Relaxed point defects in Ta2Cs2W9S22 (Amm2)

Each is one defect in a periodic cell, named by the atoms that it adds and removes. Nearby atoms may have rearranged, and its site needn't be the most stable one. Unless it was free, the lattice is the bulk crystal's, which may come from another functional.

One Ta vacancy (Cs4S44Ta3W18, charge +1), relaxed in r2SCAN:
69
Lattice="9.1559 0 -5.5694 -9.1559 0 -5.5694 0 17.6723 -2.7847" pbc="T T T"
S -1.548 14.573 -12.102
S 1.551 14.576 -12.095
W 0.002 3.194 -11.157
W -0.001 9.603 -11.193
W 0.002 16.108 -11.197
W 0.002 6.42 -11.147
S -1.546 0.042 -9.301
S 1.55 0.043 -9.3
S -1.555 3.185 -9.311
S 1.559 3.185 -9.31
S -1.556 6.482 -9.305
S 1.559 6.483 -9.303
S -1.526 9.696 -9.303
S 1.526 9.695 -9.303
S -1.525 16.031 -9.304
S 1.522 16.027 -9.303
S 1.553 12.857 -9.154
S -1.565 12.868 -9.146
W 0.001 1.607 -8.354
Cs -4.575 4.793 -8.396
Ta 0.002 4.83 -8.37
Cs 4.579 4.792 -8.396
W 0 8.08 -8.369
W 0.001 17.652 -8.372
W 0.001 11.294 -8.299
W -0.006 14.424 -8.297
S -7.603 1.609 -6.522
S -1.548 1.584 -6.511
S 1.55 1.584 -6.511
S 7.609 1.609 -6.522
S -7.595 4.807 -6.474
S -1.553 4.811 -6.473
S 1.555 4.812 -6.472
S 7.6 4.807 -6.475
S -7.61 7.993 -6.519
S -1.549 8.03 -6.521
S 1.547 8.032 -6.521
S 7.614 7.99 -6.519
S -7.603 11.141 -6.531
S 7.616 11.146 -6.519
S -1.558 11.213 -6.453
S 1.558 11.21 -6.452
S 1.559 14.498 -6.455
S -1.55 17.668 -6.52
S 1.556 17.668 -6.521
S -1.556 14.502 -6.446
W 0.002 3.18 -5.59
W 0 6.438 -5.591
W -0.001 9.606 -5.56
Cs -4.646 12.87 -5.638
Cs 4.644 12.868 -5.63
W 0.004 16.104 -5.56
Ta 0.002 12.855 -5.508
S -1.553 3.162 -3.746
S 1.558 3.162 -3.747
S -1.555 6.452 -3.746
S 1.559 6.453 -3.747
S -1.553 9.612 -3.726
S 1.556 9.608 -3.732
S -1.548 16.115 -3.727
S 1.555 16.114 -3.725
S -1.531 12.858 -3.577
S 1.538 12.86 -3.579
W 0.003 1.58 -2.8
Ta 0.002 4.807 -2.802
W 0.002 8.029 -2.797
W 0.007 11.154 -2.748
W 0.002 14.564 -2.748
W 0.003 0.03 -0.014

One Ta vacancy (Cs4S44Ta3W18, charge -5), relaxed in r2SCAN:
69
Lattice="9.1559 0 -5.5694 -9.1559 0 -5.5694 0 17.6723 -2.7847" pbc="T T T"
S -1.525 14.506 -12.043
S 1.525 14.504 -12.042
W 0.002 3.196 -11.174
W 0.002 6.429 -11.2
W 0.001 9.564 -11.18
W 0.001 16.121 -11.167
S -1.564 0.022 -9.302
S 1.567 0.022 -9.302
S -1.561 3.187 -9.328
S 1.566 3.187 -9.328
S -1.552 6.482 -9.327
S 1.557 6.482 -9.327
S -1.513 9.701 -9.289
S 1.516 9.702 -9.289
S -1.517 16.024 -9.285
S 1.519 16.023 -9.285
S -1.536 12.858 -9.197
S 1.539 12.858 -9.193
W 0.002 1.6 -8.393
Ta 0.002 4.826 -8.387
Cs -4.567 4.92 -8.417
Cs 4.572 4.917 -8.415
W 0.002 8.076 -8.362
W 0.002 17.651 -8.364
W 0.001 11.28 -8.269
W 0.001 14.442 -8.267
S -7.605 1.6 -6.528
S -1.543 1.578 -6.53
S 1.547 1.578 -6.529
S 7.609 1.601 -6.528
S -7.588 4.807 -6.496
S -1.559 4.807 -6.492
S 1.562 4.807 -6.491
S 7.592 4.806 -6.497
S -7.575 7.998 -6.529
S -1.55 8.031 -6.52
S 1.553 8.031 -6.519
S 7.578 7.997 -6.529
S -7.632 11.194 -6.474
S 7.634 11.195 -6.473
S -1.549 17.664 -6.511
S 1.552 17.663 -6.51
S -1.57 11.207 -6.441
S 1.572 11.208 -6.44
S -1.573 14.498 -6.442
S 1.575 14.497 -6.441
W 0.002 3.181 -5.605
W 0.002 6.433 -5.608
Cs -4.732 12.855 -5.622
Cs 4.733 12.853 -5.629
W 0.001 9.609 -5.543
Ta 0 12.854 -5.507
W 0.001 16.087 -5.54
S -1.56 3.164 -3.76
S 1.564 3.164 -3.76
S -1.555 6.452 -3.76
S 1.559 6.453 -3.76
S -1.551 9.625 -3.701
S 1.553 9.626 -3.7
S -1.55 16.087 -3.698
S 1.551 16.086 -3.697
S -1.55 12.855 -3.609
S 1.549 12.855 -3.608
W 0.002 1.584 -2.807
Ta 0.002 4.806 -2.819
W 0.001 8.027 -2.784
W 0 11.197 -2.749
W 0 14.51 -2.744
W 0.001 0.019 -0.005

One Ta vacancy (Cs4S44Ta3W18, charge -4, atomic moments summing to 0.8 μB), relaxed in r2SCAN:
69
Lattice="9.1559 0 -5.5694 -9.1559 0 -5.5694 0 17.6723 -2.7847" pbc="T T T"
S -1.519 14.539 -12.062
S 1.521 14.54 -12.062
W 0.002 3.197 -11.172
W 0.001 6.421 -11.189
W 0.002 9.566 -11.173
W 0.001 16.128 -11.165
S -1.561 0.036 -9.3
S 1.564 0.035 -9.3
S -1.56 3.19 -9.324
S 1.564 3.189 -9.324
S -1.552 6.479 -9.323
S 1.556 6.479 -9.322
S -1.521 9.693 -9.29
S 1.523 9.694 -9.29
S -1.523 16.03 -9.287
S 1.525 16.029 -9.287
S -1.539 12.858 -9.181
S 1.54 12.858 -9.18
W 0.002 1.607 -8.384
Ta 0.002 4.828 -8.384
Cs -4.569 4.886 -8.413
Cs 4.573 4.885 -8.412
W 0.002 8.072 -8.364
W 0.001 17.654 -8.366
W 0.001 11.273 -8.282
W 0.001 14.447 -8.282
S -7.604 1.606 -6.527
S -1.544 1.583 -6.525
S 1.547 1.583 -6.525
S 7.607 1.607 -6.527
S -7.589 4.804 -6.492
S -1.559 4.808 -6.488
S 1.562 4.808 -6.488
S 7.592 4.804 -6.493
S -7.584 7.989 -6.526
S -1.549 8.027 -6.521
S 1.551 8.028 -6.52
S 7.587 7.989 -6.526
S -7.633 11.163 -6.494
S 7.64 11.166 -6.492
S -1.548 17.668 -6.514
S 1.551 17.667 -6.513
S -1.561 11.207 -6.441
S 1.563 11.207 -6.441
S -1.562 14.499 -6.442
S 1.564 14.499 -6.442
W 0.002 3.182 -5.603
W 0.002 6.43 -5.605
Cs -4.72 12.863 -5.633
Cs 4.721 12.861 -5.627
W 0.001 9.603 -5.546
Ta 0.001 12.854 -5.498
W 0.001 16.097 -5.543
S -1.559 3.164 -3.758
S 1.563 3.164 -3.758
S -1.557 6.446 -3.758
S 1.56 6.447 -3.758
S -1.551 9.611 -3.711
S 1.553 9.611 -3.711
S -1.551 16.105 -3.709
S 1.553 16.105 -3.708
S -1.542 12.856 -3.588
S 1.543 12.857 -3.588
W 0.002 1.586 -2.806
Ta 0.002 4.805 -2.815
W 0.001 8.019 -2.79
W 0.001 11.17 -2.742
W 0 14.542 -2.739
W 0.001 0.029 -0.008

One W vacancy (Cs4S44Ta4W17, charge -6), relaxed in r2SCAN:
69
Lattice="9.1559 0 -5.5694 -9.1559 0 -5.5694 0 17.6723 -2.7847" pbc="T T T"
W 0.002 17.65 -13.902
S -1.552 14.485 -12.123
S 1.558 14.485 -12.123
S -1.572 17.627 -12.078
S 1.576 17.629 -12.078
W 0.001 9.636 -11.168
Ta 0.003 12.842 -11.175
W 0.003 16.061 -11.154
W -0.001 3.178 -11.064
W -0.002 6.463 -11.094
S -1.578 6.494 -9.277
S 1.575 6.493 -9.277
S -1.547 9.659 -9.315
S 1.548 9.657 -9.314
S -1.573 12.847 -9.29
S 1.578 12.845 -9.29
S -1.573 16.027 -9.319
S 1.579 16.027 -9.319
S -1.526 3.172 -9.202
S 1.525 3.175 -9.202
W -0.001 8.078 -8.353
W 0.002 11.256 -8.393
W 0.003 14.451 -8.426
W 0.003 17.607 -8.412
W 0.001 1.492 -8.343
Cs -4.589 4.578 -8.271
Cs 4.587 4.569 -8.261
Ta -0.002 4.891 -8.289
S -7.586 11.21 -6.55
S 7.59 11.212 -6.551
S -1.513 1.543 -6.495
S 1.521 1.541 -6.497
S -7.608 8.034 -6.508
S 7.607 8.036 -6.508
S -1.581 8.089 -6.518
S 1.58 8.086 -6.517
S -1.566 11.239 -6.549
S 1.571 11.236 -6.549
S -1.55 14.515 -6.548
S 1.556 14.515 -6.548
S -7.582 1.592 -6.414
S 7.583 1.589 -6.413
S -7.604 4.822 -6.387
S 7.6 4.822 -6.385
S -1.563 4.911 -6.441
S 1.557 4.909 -6.439
W -0.002 6.552 -5.586
W 0.001 9.654 -5.619
Ta 0.003 12.864 -5.592
Cs -4.568 12.972 -5.649
Cs 4.575 12.971 -5.645
W 0.003 16.107 -5.585
S -1.511 0.053 -3.725
S 1.515 0.055 -3.724
S -1.543 6.442 -3.706
S 1.539 6.441 -3.706
S -1.552 9.647 -3.748
S 1.552 9.644 -3.747
S -1.573 12.856 -3.708
S 1.578 12.855 -3.707
S -1.554 16.067 -3.745
S 1.56 16.068 -3.745
S -1.562 3.162 -3.627
S 1.555 3.164 -3.63
W -0.001 8.05 -2.79
W 0.002 11.244 -2.823
W 0.003 14.465 -2.835
W 0 1.61 -2.655
Ta -0.003 4.786 -2.73

One S vacancy (Cs4S43Ta4W18, charge -3, atomic moments summing to 0.8 μB), relaxed in r2SCAN:
69
Lattice="9.1559 0 -5.5694 -9.1559 0 -5.5694 0 17.6723 -2.7847" pbc="T T T"
S -1.564 14.534 -12.075
S 1.523 14.661 -12.076
W -0.033 3.134 -11.161
Ta 0.024 12.901 -11.151
W 0.034 6.43 -11.142
W 0.052 9.63 -11.146
W -0.065 16.212 -11.079
S -1.659 0 -9.297
S 1.52 3.012 -9.291
S -1.569 3.141 -9.289
S 1.598 6.423 -9.299
S -1.518 6.45 -9.294
S -1.492 9.64 -9.294
S 1.596 9.647 -9.292
S -1.522 12.853 -9.259
S 1.584 12.894 -9.253
S -1.606 16.052 -9.275
S 1.554 16.146 -9.317
Cs 4.551 4.55 -8.371
Cs -4.556 4.63 -8.376
Ta 0.02 4.771 -8.365
W 0.052 8.036 -8.361
W 0.044 11.244 -8.36
W 0.004 14.503 -8.368
W -0.068 1.463 -8.292
S 1.552 1.527 -6.531
S -1.608 1.618 -6.488
S 7.523 1.616 -6.529
S -1.526 4.816 -6.472
S 1.58 4.776 -6.467
S 7.61 4.821 -6.457
S -7.563 8.021 -6.507
S -1.495 8.025 -6.511
S 1.594 8.017 -6.505
S 7.656 8.035 -6.507
S -7.557 11.247 -6.514
S -1.522 11.206 -6.519
S 1.6 11.231 -6.511
S 7.64 11.223 -6.509
S -1.552 14.488 -6.528
S 1.553 14.541 -6.508
S -7.659 1.521 -6.447
S -7.597 4.762 -6.445
W -0.057 -0.001 -5.585
W 9.004 -0.002 -5.58
W 0.002 3.168 -5.581
W 0.04 6.424 -5.574
W 0.048 9.628 -5.576
Ta 0.021 12.868 -5.572
Cs -4.607 13.1 -5.611
Cs 4.604 13.05 -5.608
W -0.04 16.09 -5.552
S -1.589 0 -3.715
S 1.494 0.001 -3.719
S 1.551 3.133 -3.721
S -1.555 3.184 -3.741
S 1.595 6.443 -3.723
S -1.524 6.467 -3.731
S -1.5 9.647 -3.727
S 1.592 9.657 -3.722
S -1.544 12.854 -3.676
S 1.562 12.912 -3.663
S -1.632 16.055 -3.746
S 1.5 16.153 -3.664
W -0.042 1.583 -2.766
Ta 0.017 4.804 -2.784
W 0.045 8.052 -2.789
W 0.036 11.247 -2.79
W -0.031 14.539 -2.809

One interstitial Ta atom (Cs4S44Ta5W18, charge +1, atomic moments summing to 2.5 μB), loosely relaxed in r2SCAN:
71
Lattice="9.1559 0 -5.5694 -9.1559 0 -5.5694 0 17.6723 -2.7847" pbc="T T T"
S -1.583 14.436 -12.099
S 1.527 14.432 -12.123
S -1.565 17.611 -12.086
S 1.539 17.606 -12.086
W -0.008 3.122 -11.156
W -0.005 6.371 -11.153
W -0.003 9.555 -11.159
Ta -0.012 12.788 -11.167
W -0.019 16.022 -11.162
Cs 4.552 14.625 -10.473
S -1.564 3.102 -9.311
S 1.542 3.104 -9.306
S -1.569 6.399 -9.313
S 1.544 6.403 -9.301
S -1.56 9.583 -9.324
S 1.551 9.567 -9.313
S -1.556 12.799 -9.273
S 1.56 12.798 -9.284
S -1.557 16.012 -9.306
S 1.522 16.023 -9.305
W -0.013 1.517 -8.363
Cs -4.595 4.669 -8.419
Cs 4.559 4.703 -8.377
Ta -0.016 4.753 -8.365
W -0.018 7.999 -8.378
W 0.006 11.162 -8.411
W -0.006 14.415 -8.383
W -0.019 17.614 -8.368
S -1.592 11.185 -6.595
S -1.566 14.447 -6.552
S -7.618 1.529 -6.517
S -1.565 1.531 -6.519
S 1.532 1.533 -6.514
S 7.597 1.534 -6.514
S -7.607 4.746 -6.471
S -1.577 4.744 -6.471
S 7.593 4.746 -6.466
S 1.532 4.754 -6.464
S -7.605 7.958 -6.512
S -1.615 7.969 -6.524
S 1.505 7.969 -6.513
S 7.604 7.955 -6.506
S -7.608 11.146 -6.542
S 1.525 11.149 -6.533
S 7.578 11.14 -6.509
S 1.546 14.433 -6.529
S -1.568 17.611 -6.517
S 1.536 17.608 -6.517
W -0.019 3.121 -5.587
W -0.03 6.372 -5.574
W -0.023 9.571 -5.581
Ta -0.033 12.803 -5.588
W -0.014 16.024 -5.591
Ta -3.1 9.725 -5.505
Cs 4.554 12.662 -5.468
S -1.569 3.1 -3.738
S 1.539 3.099 -3.743
S -1.577 6.391 -3.725
S 1.546 6.393 -3.748
S -1.604 9.549 -3.669
S 1.51 9.583 -3.73
S -1.599 12.795 -3.701
S 1.514 12.787 -3.693
S -1.557 16.028 -3.736
S 1.524 16.007 -3.736
W -0.014 1.517 -2.793
Ta -0.012 4.746 -2.796
W -0.002 7.966 -2.783
W -0.046 11.17 -2.795
W -0.034 14.414 -2.814
W -0.011 17.614 -2.798

One interstitial Ta atom (Cs4S44Ta5W18, charge +3, atomic moments summing to 1.4 μB), relaxed in r2SCAN:
71
Lattice="9.1559 0 -5.5694 -9.1559 0 -5.5694 0 17.6723 -2.7847" pbc="T T T"
S -1.534 14.492 -12.085
S 1.612 14.479 -12.069
W 0.03 6.451 -11.154
W 0.046 3.208 -11.12
W 0.024 9.613 -11.138
Ta 0.032 12.847 -11.145
W 0.037 16.057 -11.143
S -1.512 -0.001 -9.29
S 1.562 0 -9.259
S -1.535 3.18 -9.3
S 1.61 3.192 -9.286
S -1.517 6.474 -9.309
S 1.575 6.483 -9.307
S -1.529 9.643 -9.296
S 1.575 9.645 -9.294
S -1.531 12.855 -9.253
S -1.525 16.071 -9.303
S 1.569 16.062 -9.28
S 1.574 12.854 -9.239
W 0.036 1.614 -8.359
Ta 0.032 4.825 -8.36
W 0.024 8.061 -8.354
W 0.022 11.228 -8.371
W 0.02 14.475 -8.36
Cs -4.546 5.148 -8.335
Cs 4.608 5.218 -8.204
S -7.593 1.632 -6.541
S -1.525 1.599 -6.518
S 1.567 1.61 -6.495
S 7.652 1.611 -6.518
S -7.572 4.835 -6.467
S -1.534 4.817 -6.469
S 1.572 4.819 -6.454
S 7.642 4.812 -6.453
S -7.58 8.035 -6.515
S -1.531 8.031 -6.513
S 1.573 8.028 -6.509
S 7.629 8.03 -6.51
S -7.582 11.19 -6.524
S -1.522 11.201 -6.522
S 1.572 11.196 -6.522
S 7.637 11.198 -6.524
S -1.542 14.494 -6.516
S 1.587 14.484 -6.53
Ta -6.162 -0.001 -5.578
W 0.022 -0.001 -5.591
W 0.018 3.196 -5.576
W 0.019 6.444 -5.587
W 0.022 9.611 -5.57
Ta 0.027 12.849 -5.579
W 0.028 16.089 -5.616
Cs 4.611 12.54 -5.54
Cs -4.547 12.352 -5.371
S 1.577 -0.001 -3.759
S 1.564 16.038 -3.757
S -1.539 -0.002 -3.74
S -1.543 3.175 -3.732
S 1.585 3.187 -3.746
S -1.526 6.47 -3.737
S 1.568 6.472 -3.739
S -1.529 9.641 -3.727
S 1.575 9.632 -3.73
S 1.585 12.834 -3.682
S -1.512 12.859 -3.669
S -1.503 16.057 -3.733
W 0.027 1.58 -2.831
Ta 0.025 4.82 -2.794
W 0.021 8.057 -2.785
W 0.03 11.219 -2.801
W 0.048 14.462 -2.764
W 0.005 -0.002 -0.019

One interstitial Ta atom (Cs4S44Ta5W18, charge +5), relaxed in r2SCAN:
71
Lattice="9.1559 0 -5.5694 -9.1559 0 -5.5694 0 17.6723 -2.7847" pbc="T T T"
S 1.431 14.603 -12.176
S -1.696 14.347 -12.006
W -0.024 3.246 -11.193
W 0.025 6.514 -11.185
W 0.016 9.673 -11.2
Ta -0.012 12.851 -11.168
W -0.154 16.151 -11.192
S 1.421 0.038 -9.38
S 1.564 3.232 -9.354
S 1.468 16.142 -9.407
S -1.674 0.276 -9.253
S -1.556 3.323 -9.334
S -1.52 6.544 -9.341
S 1.593 6.543 -9.348
S -1.513 9.68 -9.335
S 1.56 9.712 -9.339
S -1.577 12.881 -9.289
S 1.546 12.939 -9.311
S -1.646 16.157 -9.311
W -0.022 1.728 -8.383
Cs -4.58 4.948 -8.37
Ta 0.035 4.907 -8.398
Cs 4.59 4.874 -8.42
W 0.034 8.115 -8.392
W 0.002 11.3 -8.422
W -0.057 14.558 -8.441
Ta 6.667 16.138 -7.531
S 1.551 1.666 -6.577
S 7.53 1.732 -6.605
S -7.584 8.093 -6.56
S -1.528 8.085 -6.56
S 7.592 11.218 -6.572
S -7.613 11.284 -6.61
S -1.567 11.258 -6.594
S 1.531 11.311 -6.562
S -1.614 14.555 -6.637
S 1.517 14.575 -6.6
S -7.666 1.638 -6.548
S -1.561 1.736 -6.534
S -7.603 4.861 -6.494
S -1.519 4.905 -6.5
S 1.589 4.889 -6.492
S 7.621 4.901 -6.509
S 1.576 8.115 -6.542
S 7.623 8.08 -6.548
W -0.041 0.083 -5.674
W -0.046 16.161 -5.739
W 0.021 3.271 -5.62
W 0.031 6.518 -5.618
W -0.003 9.688 -5.632
Ta -0.065 12.935 -5.639
Cs -4.606 11.166 -4.882
Cs 4.554 10.943 -4.819
S -1.689 16.16 -4.054
S -1.588 0.112 -3.852
S 1.523 0.067 -3.819
S 1.562 3.219 -3.764
S -1.541 3.26 -3.792
S -1.533 6.528 -3.782
S 1.576 6.541 -3.768
S -1.547 9.677 -3.781
S 1.51 9.723 -3.765
S -1.661 12.89 -3.767
S 1.411 16.142 -3.784
S 1.456 12.971 -3.738
W -0.051 11.314 -2.869
W -0.032 1.648 -2.849
Ta 0.021 4.892 -2.833
W 0.006 8.107 -2.824
W -0.17 14.55 -2.85
W -0.136 0.098 -0.108

One interstitial Ta atom (Cs4S44Ta5W18, charge -1, atomic moments summing to 2.5 μB), loosely relaxed in r2SCAN:
71
Lattice="9.1559 0 -5.5694 -9.1559 0 -5.5694 0 17.6723 -2.7847" pbc="T T T"
S -1.543 14.471 -12.069
S 1.571 14.48 -12.066
S -1.55 17.628 -12.076
S 1.554 17.646 -12.073
W -0.014 3.149 -11.165
W -0.002 6.389 -11.189
W -0.002 9.583 -11.128
Ta 0.017 12.833 -11.108
W 0.008 16.057 -11.131
S -1.577 6.381 -9.41
S -1.585 3.112 -9.325
S 1.538 3.144 -9.31
S 1.511 6.424 -9.304
S -1.596 9.623 -9.311
S 1.51 9.575 -9.262
S -1.539 16.033 -9.282
S 1.555 16.039 -9.28
S -1.557 12.829 -9.222
S 1.558 12.806 -9.207
W -0.01 1.546 -8.365
Ta -0.048 4.766 -8.381
Cs 4.536 4.881 -8.401
Cs -4.618 5.04 -8.372
W -0.09 7.993 -8.396
W -0.019 11.173 -8.35
W 0.004 17.632 -8.358
W 0.008 14.446 -8.341
S -2.074 7.572 -6.878
S -1.558 1.529 -6.517
S 7.603 1.549 -6.515
S -7.614 1.566 -6.516
S 1.539 1.566 -6.516
S -1.622 4.691 -6.486
S -7.618 4.767 -6.513
S 1.466 4.826 -6.459
S 7.581 4.766 -6.492
S -7.601 7.992 -6.506
S 1.398 8.006 -6.51
S 7.598 7.999 -6.49
S -1.6 11.131 -6.464
S -7.572 11.184 -6.46
S 1.558 11.161 -6.515
S 7.627 11.202 -6.487
S -1.542 14.463 -6.494
S 1.567 14.467 -6.498
S -1.548 17.628 -6.506
S 1.555 17.646 -6.504
W -0.03 3.132 -5.585
W -0.173 6.432 -5.646
Cs 4.578 12.724 -5.614
Cs -4.598 12.908 -5.578
W 0.01 16.057 -5.563
Ta -2.82 9.22 -5.495
Ta 0.015 12.814 -5.548
W 0.034 9.626 -5.45
S 1.459 6.453 -3.816
S -1.587 3.119 -3.74
S 1.533 3.153 -3.746
S -1.635 6.473 -3.727
S -1.538 12.843 -3.653
S 1.595 12.855 -3.67
S -1.536 16.041 -3.714
S 1.559 16.054 -3.715
S 1.582 9.621 -3.646
S -1.56 9.672 -3.57
W -0.008 1.55 -2.794
Ta -0.045 4.79 -2.827
W -0.017 8.04 -2.755
W 0.017 14.46 -2.776
W 0.003 17.64 -2.787
W 0.049 11.254 -2.748

One interstitial Ta atom (Cs4S44Ta5W18, charge -3, atomic moments summing to 1.1 μB), loosely relaxed in r2SCAN:
71
Lattice="9.1559 0 -5.5694 -9.1559 0 -5.5694 0 17.6723 -2.7847" pbc="T T T"
W -0.059 17.614 -13.867
S -1.578 14.408 -12.066
S 1.534 14.435 -12.07
S -1.575 17.616 -11.997
S 1.511 17.578 -12.033
W 0.034 3.145 -11.06
W 0.055 6.396 -11.134
W 0.015 9.566 -11.13
Ta -0.014 12.783 -11.123
W -0.032 15.995 -11.097
S -1.534 6.43 -9.316
S 1.589 6.428 -9.28
S -1.541 9.58 -9.286
S 1.556 9.606 -9.274
S 1.544 15.978 -9.277
S -1.569 3.139 -9.248
S 1.579 3.138 -9.227
S -1.581 12.786 -9.239
S 1.543 12.797 -9.228
S -1.564 16.003 -9.243
W 0.014 17.595 -8.358
W 0.001 1.536 -8.322
Ta 0.006 4.793 -8.349
W 0.019 8.007 -8.345
W -0.01 11.177 -8.344
W -0.022 14.403 -8.335
Cs -4.49 5.386 -7.942
Cs 4.672 3.032 -7.524
S 1.616 4.832 -6.552
S 1.607 1.497 -6.51
S 7.708 4.753 -6.503
S -7.565 7.994 -6.493
S -1.527 7.957 -6.484
S 1.577 8.013 -6.505
S 7.644 7.961 -6.501
S -1.578 11.131 -6.504
S 7.593 11.137 -6.495
S -7.594 11.16 -6.503
S 1.554 11.166 -6.5
S -1.592 14.416 -6.499
S 1.529 14.417 -6.481
S -1.561 17.595 -6.518
S 1.707 17.584 -6.548
S -1.485 1.572 -6.448
S 7.565 1.572 -6.367
S -7.511 4.751 -6.396
S -1.494 4.767 -6.403
S -7.442 1.558 -6.24
W 0.136 3.156 -5.631
W 0.065 6.405 -5.564
W 0.005 9.572 -5.562
Cs -4.587 12.805 -5.566
Ta -0.026 12.777 -5.552
W -0.041 16.012 -5.56
Cs 4.606 15.918 -5.503
S 2.1 3.528 -4.042
S -1.241 3.015 -3.654
S -1.456 6.343 -3.685
S 1.648 6.494 -3.732
S -1.536 9.568 -3.704
S 1.559 9.619 -3.717
S -1.58 12.784 -3.656
S 1.544 12.808 -3.672
S -1.589 16.008 -3.695
S 1.523 16.026 -3.693
Ta 2.667 1.748 -2.75
Ta 0.192 4.766 -2.782
W 0.04 8.005 -2.777
W -0.004 11.181 -2.774
W -0.025 14.41 -2.774
W 0.01 1.275 -2.536

One interstitial Ta atom (Cs4S44Ta5W18, charge +2, atomic moments summing to 0.6 μB), loosely relaxed in r2SCAN:
71
Lattice="9.1559 0 -5.5694 -9.1559 0 -5.5694 0 17.6723 -2.7847" pbc="T T T"
S -1.584 14.441 -12.097
S 1.523 14.423 -12.112
S -1.563 17.609 -12.082
S 1.543 17.601 -12.077
W -0.008 3.119 -11.156
W -0.022 9.555 -11.157
Ta -0.026 12.788 -11.161
W -0.022 16.02 -11.155
W -0.012 6.366 -11.149
Cs 4.548 15.185 -10.657
S -1.558 3.095 -9.31
S 1.54 3.098 -9.306
S -1.577 6.387 -9.311
S 1.546 6.395 -9.304
S -1.57 9.575 -9.316
S 1.536 9.577 -9.31
S -1.573 12.8 -9.268
S 1.546 12.795 -9.279
S -1.566 16.011 -9.302
S 1.508 16.02 -9.292
W -0.011 1.511 -8.358
Cs -4.595 4.512 -8.408
Ta -0.015 4.748 -8.366
W -0.02 7.99 -8.385
W -0.017 11.166 -8.395
W -0.018 14.412 -8.379
W -0.027 17.612 -8.361
Cs 4.556 4.54 -8.326
S -7.615 1.529 -6.515
S -1.569 1.527 -6.518
S 1.531 1.525 -6.508
S 7.597 1.53 -6.507
S -7.611 4.747 -6.471
S -1.575 4.732 -6.471
S 1.532 4.743 -6.464
S 7.59 4.741 -6.46
S 1.525 7.946 -6.521
S 7.594 7.946 -6.505
S -7.625 7.963 -6.515
S -1.558 7.953 -6.507
S -7.621 11.143 -6.531
S 7.566 11.141 -6.515
S -1.572 11.17 -6.549
S 1.541 11.159 -6.537
S -1.568 14.442 -6.542
S 1.54 14.439 -6.53
S -1.574 17.608 -6.508
S 1.531 17.606 -6.512
W -0.02 3.113 -5.585
W -0.027 6.355 -5.559
Ta -3.035 9.553 -5.568
W 0.02 9.562 -5.593
Ta -0.024 12.809 -5.579
W -0.016 16.024 -5.584
Cs 4.553 12.83 -5.513
S -1.569 3.092 -3.738
S 1.53 3.095 -3.741
S -1.59 6.379 -3.728
S 1.548 6.39 -3.735
S -1.566 9.554 -3.728
S 1.517 9.579 -3.717
S -1.6 12.799 -3.7
S 1.522 12.786 -3.684
S -1.548 16.03 -3.723
S 1.526 16.005 -3.73
W -0.016 1.513 -2.787
Ta -0.019 4.745 -2.793
W -0.024 7.956 -2.796
W -0.044 11.179 -2.796
W -0.033 14.411 -2.807
W -0.005 17.614 -2.791

One interstitial Ta atom (Cs4S44Ta5W18, charge +4, atomic moments summing to 0.7 μB), relaxed in r2SCAN:
71
Lattice="9.1559 0 -5.5694 -9.1559 0 -5.5694 0 17.6723 -2.7847" pbc="T T T"
S 1.439 14.592 -12.18
S -1.724 14.387 -12.028
W -0.022 3.254 -11.188
W 0.022 6.51 -11.189
W 0.01 9.676 -11.204
Ta -0.026 12.87 -11.178
W -0.122 16.155 -11.199
S 1.449 0.056 -9.361
S 1.564 3.236 -9.358
S 1.588 6.541 -9.35
S 1.477 16.142 -9.4
S -1.605 0.234 -9.258
S -1.565 3.316 -9.337
S -1.528 6.544 -9.345
S -1.519 9.682 -9.34
S 1.553 9.712 -9.343
S -1.581 12.891 -9.292
S 1.541 12.94 -9.324
S -1.625 16.156 -9.32
W -0.023 1.735 -8.374
Cs -4.583 4.944 -8.378
Ta 0.028 4.908 -8.403
Cs 4.588 4.873 -8.425
W 0.028 8.114 -8.395
W -0.002 11.302 -8.428
W -0.049 14.553 -8.439
Ta 6.587 16.159 -7.577
S -7.674 1.63 -6.556
S 1.549 1.673 -6.564
S 7.547 1.711 -6.587
S -7.586 8.094 -6.559
S -1.532 8.086 -6.56
S 7.62 8.08 -6.551
S 7.588 11.225 -6.579
S -7.618 11.291 -6.604
S -1.569 11.254 -6.597
S 1.535 11.305 -6.571
S -1.608 14.551 -6.635
S 1.52 14.571 -6.599
S -1.565 1.732 -6.531
S -7.6 4.863 -6.497
S -1.528 4.906 -6.505
S 1.581 4.888 -6.498
S 7.613 4.899 -6.507
S 1.573 8.11 -6.547
W -0.037 0.087 -5.665
W -0.043 16.162 -5.735
W 9.044 0.078 -5.639
W 0.013 3.275 -5.617
W 0.026 6.516 -5.62
W -0.001 9.686 -5.634
Ta -0.059 12.923 -5.644
Cs 4.553 11.031 -4.778
Cs -4.606 11.175 -4.84
S -1.671 16.117 -4.05
S -1.588 0.112 -3.845
S 1.527 0.073 -3.813
S 1.559 3.224 -3.765
S -1.552 3.265 -3.786
S -1.539 6.529 -3.782
S 1.574 6.537 -3.77
S -1.546 9.674 -3.782
S 1.518 9.717 -3.769
S -1.652 12.873 -3.773
S 1.416 16.125 -3.777
S 1.461 12.967 -3.744
W -0.032 1.652 -2.853
W -0.043 11.306 -2.871
Ta 0.014 4.89 -2.834
W 0.007 8.106 -2.825
W -0.17 14.535 -2.843
